Relaxed surfaces of BaBeGeO4 (Pna21)

Miller indices refer to the conventional cell with roughly a = 8.7 Å, b = 8.8 Å, c = 5.0 Å. A slab's termination, or an adsorbate's site, needn't be the most stable one. Unless it was free, the lattice is the bulk crystal's, which may come from another functional.

A (100) slab (8 Ba, 8 Be, 8 Ge and 32 O atoms), relaxed in r2SCAN:
56
Lattice="5.1267 0 0 0 8.7958 0 0 0 32.7977" pbc="T T F"
O 3.854 3.092 7.925
Ba 1.441 1.989 8.238
Ge 3.874 3.702 9.546
O 2.715 8.65 9.805
O 0.127 0.679 10.016
O 0.457 3.934 10.004
O 2.874 5.083 9.994
Be 1.338 5.225 9.955
O 0.628 6.562 10.114
O 3.191 2.394 10.515
Ge 1.204 8.163 10.511
Be 3.731 0.847 10.596
Ba 3.782 6.559 12.134
O 3.824 0.517 12.181
Ba 1.126 2.265 12.224
O 1.297 8.099 12.258
Ge 3.709 0.682 13.902
Be 1.161 8.057 13.885
O 0.134 3.82 14.141
O 2.798 4.915 14.122
O 3.018 2.253 14.249
O 0.432 6.643 14.239
O 0.223 0.496 14.495
O 2.661 8.219 14.542
Be 3.722 3.659 14.701
Ge 1.163 5.13 14.719
O 3.777 3.631 16.337
Ba 1.214 2.116 16.375
Ba 3.777 6.68 16.423
O 1.214 5.164 16.461
Ge 3.726 3.666 18.079
Be 1.158 5.137 18.097
O 0.098 0.577 18.256
O 2.786 8.3 18.303
O 0.455 6.543 18.548
O 2.996 2.153 18.558
O 0.235 3.881 18.675
O 2.697 4.976 18.656
Be 3.724 0.739 18.913
Ge 1.146 8.114 18.895
O 3.861 0.697 20.54
Ba 3.69 6.53 20.573
O 1.261 8.278 20.617
Ba 1.218 2.237 20.663
Be 1.168 7.948 22.202
Ge 3.767 0.633 22.287
O 0.628 6.402 22.283
O 3.192 2.233 22.684
Be 3.901 3.57 22.843
O 0.311 3.713 22.804
O 3.021 4.861 22.793
O 2.69 8.117 22.782
O 0.152 0.146 22.993
Ge 1.31 5.094 23.252
Ba 4.004 6.807 24.559
O 1.291 5.704 24.873

A (110) slab (8 Ba, 8 Be, 8 Ge and 32 O atoms), relaxed in r2SCAN with the first 18 atoms held:
56
Lattice="5.1267 0 0 0 12.1903 0 0 0 28.0673" pbc="T T F"
O 2.742 1.747 12.22
O 0.28 7.779 12.283
Ba 1.241 10.276 12.549
Ba 3.805 4.216 12.586
Ge 3.77 0.398 12.694
Be 1.209 6.476 12.719
O 0.28 0.962 12.976
O 2.742 6.991 13.036
O 0.496 5.742 13.99
O 3.06 11.79 14.077
O 0.178 10.54 15.031
O 2.844 4.379 15.091
Be 3.772 11.055 15.348
Ge 1.207 4.943 15.373
Ba 1.241 1.125 15.481
Ba 3.805 7.256 15.518
O 0.178 3.594 15.848
O 2.844 9.752 15.784
O 0.522 0.184 8.1
O 0.27 4.902 8.99
O 2.775 10.69 9.052
Ba 3.699 1.234 9.269
Ge 1.151 11.315 9.284
Ba 1.232 7.655 9.466
Be 3.988 5.144 9.559
O 2.947 4.008 9.675
O 0.139 9.91 9.786
Ge 1.281 4.178 10.23
O 3.771 6.5 10.277
Be 3.727 10.256 10.269
O 1.327 0.14 10.724
O 0.568 2.721 10.866
O 3.005 8.942 11.009
O 1.295 5.358 11.531
O 3.871 11.342 11.489
Be 1.222 1.399 11.665
Ge 3.758 7.559 11.721
Ge 1.194 9.973 16.346
Be 3.786 3.943 16.403
O 3.859 12.173 16.537
O 1.308 6.19 16.579
O 0.442 8.589 17.058
O 3.132 2.62 17.202
O 3.89 5.202 17.343
Ge 3.845 1.163 17.837
Be 1.163 7.276 17.799
O 1.208 11.032 17.79
O 2.702 7.621 18.281
O 0.384 1.333 18.393
Be 1.424 0.197 18.509
Ba 3.795 9.876 18.602
Ba 1.136 4.107 18.798
Ge 3.715 6.217 18.783
O 0.211 6.842 19.015
O 2.833 0.439 19.078
O 3.085 5.157 19.968

A (111) slab (12 Ba, 12 Be, 12 Ge and 48 O atoms), relaxed in r2SCAN with the first 32 atoms held:
84
Lattice="9.8753 0 0 2.6615 9.8268 0 0 0 27.5175" pbc="T T F"
Be 3.814 4.208 11.639
Ba 10.154 2.58 11.822
Ba 11.529 7.336 11.773
Be 8.028 5.732 11.907
O 7.442 2.251 12.194
O 8.747 7.171 12.18
Be 7.421 0.623 12.301
O 5.167 3.819 12.461
O 2.518 3.896 12.608
O 4.125 8.734 12.758
O 6.125 0.038 13.133
O 8.774 0.201 13.106
Ge 6.693 3.456 13.215
O 7.732 4.876 13.284
Ge 8.758 8.17 13.614
Ba 3.886 1.457 13.71
Ba 5.261 6.504 13.807
Ge 3.086 9.644 13.851
O 1.174 1.358 14.197
Ge 2.489 4.532 14.25
O 2.478 6.279 14.183
O 10.204 7.728 14.476
O 7.401 7.873 14.685
O 6.35 2.884 14.838
O 1.133 3.856 15.132
O 3.936 4.11 15.121
Be 11.635 7.363 15.167
O 2.743 8.694 15.284
Be 1.152 2.254 15.561
Ba 7.493 0.626 15.744
Ba 8.868 5.382 15.695
Be 5.366 3.779 15.829
O 9.869 4.098 8.196
Ba 2.919 4.672 8.173
O 10.88 8.928 8.344
O 8.934 6.921 8.542
Be 10.102 2.625 8.63
Be 10.399 7.535 8.565
O 1.701 2.238 8.832
O 5.183 5.456 8.832
O 4.513 1.186 9.014
O 8.876 1.856 9.163
Ge 9.581 5.438 9.259
O 11.178 6.336 9.278
Ge 8.714 0.161 9.632
Ge 3.094 1.756 9.814
Ba 6.374 3.107 9.78
Ba 7.687 8.686 10.043
O 3.645 3.37 10.3
Ge 5.174 6.371 10.314
O 5.146 8.12 10.275
O 2.887 9.522 10.548
O 7.37 0.052 10.78
O 9.072 4.883 10.831
O 6.666 5.996 11.147
Be 4.358 9.232 11.129
O 2.608 0.818 11.225
O 3.839 5.815 11.333
O 6.147 5.178 16.099
O 4.541 0.243 16.163
Be 7.445 8.455 16.329
O 9.608 2.079 16.408
O 2.349 1.887 16.634
O 11.334 6.756 16.679
O 8.931 8.218 16.956
O 5.029 2.923 17.114
O 6.272 7.702 17.204
Ge 3.977 1.497 17.256
Ba 2.59 4.572 17.643
Ba 4.103 9.123 17.618
Ge 6.142 6.009 17.656
Ge 10.285 7.613 17.845
Ge 9.449 2.392 18.116
O 7.814 1.717 18.548
O 9.875 4.01 18.526
O 7.54 5.229 18.459
O 11.298 8.886 18.482
O 4.755 5.614 18.62
Be 9.02 5.288 18.838
Be 8.692 0.46 18.978
O 3.948 1.341 18.966
O 10.126 1.095 19.109
O 9.902 6.485 19.092
Ba 5.807 3.107 19.471

A (201) slab (16 Ba, 16 Be, 16 Ge and 64 O atoms), relaxed in r2SCAN with the first 54 atoms held:
112
Lattice="8.7958 0 0 0 13.2804 0 0 0 30.5524" pbc="T T F"
O 3.808 5.907 12.255
O 6.644 6.246 12.344
O 0.589 12.547 12.255
O 6.55 12.886 12.344
Ge 8.083 0.437 12.452
Ge 5.11 7.077 12.452
Ba 6.516 3.527 12.786
Ba 6.678 10.167 12.786
O 0.724 3.506 12.878
O 3.674 10.146 12.878
Be 8.054 6.537 13.112
Be 5.14 13.177 13.112
O 4.987 1.451 13.635
O 8.206 8.092 13.635
O 2.152 1.604 13.949
O 2.246 8.244 13.949
O 8.295 1.323 13.95
O 4.898 7.964 13.95
Be 0.742 2.414 14.087
Be 3.656 9.054 14.087
O 8.072 5.559 14.416
O 5.121 12.2 14.416
Ba 2.28 5.473 14.455
Ba 2.118 12.113 14.455
Ge 3.685 1.87 14.745
Ge 0.712 8.51 14.745
O 3.897 3.511 15.327
O 0.5 10.151 15.327
O 0.589 3.225 15.513
O 3.808 9.865 15.513
O 6.55 3.563 15.602
O 6.644 10.204 15.602
Ge 8.083 4.395 15.71
Ge 5.11 11.035 15.71
Ba 6.678 0.845 16.044
Ba 6.516 7.485 16.044
O 3.674 0.824 16.136
O 0.724 7.464 16.136
Be 5.14 3.854 16.37
Be 8.054 10.495 16.37
O 4.987 5.41 16.893
O 8.206 12.05 16.893
O 8.295 5.282 17.209
O 2.152 5.562 17.208
O 4.898 11.922 17.209
O 2.246 12.202 17.208
Be 0.742 6.372 17.346
Be 3.656 13.012 17.346
Ba 2.118 2.791 17.713
O 5.121 2.877 17.675
Ba 2.28 9.431 17.713
O 8.072 9.517 17.675
Ge 3.685 5.828 18.003
Ge 0.712 12.468 18.003
O 5.253 4.701 8.653
O 7.94 11.341 8.653
O 4.017 1.768 9.06
O 0.38 8.408 9.06
Ge 5.051 3.137 9.323
Ba 7.039 6.336 9.293
Ge 8.142 9.777 9.323
Ba 6.154 12.976 9.293
O 6.625 2.277 9.355
O 6.569 8.917 9.355
Be 7.813 2.616 10.181
Be 5.381 9.256 10.181
O 8.198 4.096 10.449
O 4.995 10.736 10.449
O 2.24 4.419 10.685
O 2.158 11.059 10.685
O 8.375 1.488 11.073
Ba 2.494 1.577 11.073
O 4.654 3.576 11.083
O 4.818 8.129 11.073
Ba 1.904 8.217 11.073
O 8.54 10.216 11.083
Be 3.641 4.719 11.239
Be 0.757 11.359 11.239
Ge 0.726 4.568 11.507
Ge 3.672 11.209 11.507
O 0.477 6.202 12.078
O 3.921 12.842 12.078
O 0.549 0.864 18.417
O 3.849 7.504 18.417
O 3.916 0.559 18.814
O 0.482 7.2 18.814
O 6.745 0.943 18.962
Ge 5.187 1.775 19.006
O 6.448 7.583 18.962
Ge 8.007 8.416 19.006
Be 8.158 1.568 19.109
Be 5.036 8.208 19.109
O 8.517 3 19.437
O 4.676 9.64 19.437
Ba 6.911 4.948 19.529
Ba 6.283 11.589 19.529
O 3.822 5.072 19.595
O 0.576 11.712 19.595
Be 3.736 3.668 20.252
Be 0.662 10.308 20.252
O 5.006 2.794 20.415
O 2.39 2.997 20.403
O 8.188 9.434 20.415
O 2.008 9.638 20.403
Ge 0.677 3.183 20.983
Ge 3.721 9.824 20.983
Ba 2.412 0.228 21.069
Ba 1.986 6.868 21.069
O 0.319 4.831 21.359
O 4.079 11.471 21.359
O 0.475 1.698 21.809
O 3.923 8.338 21.809
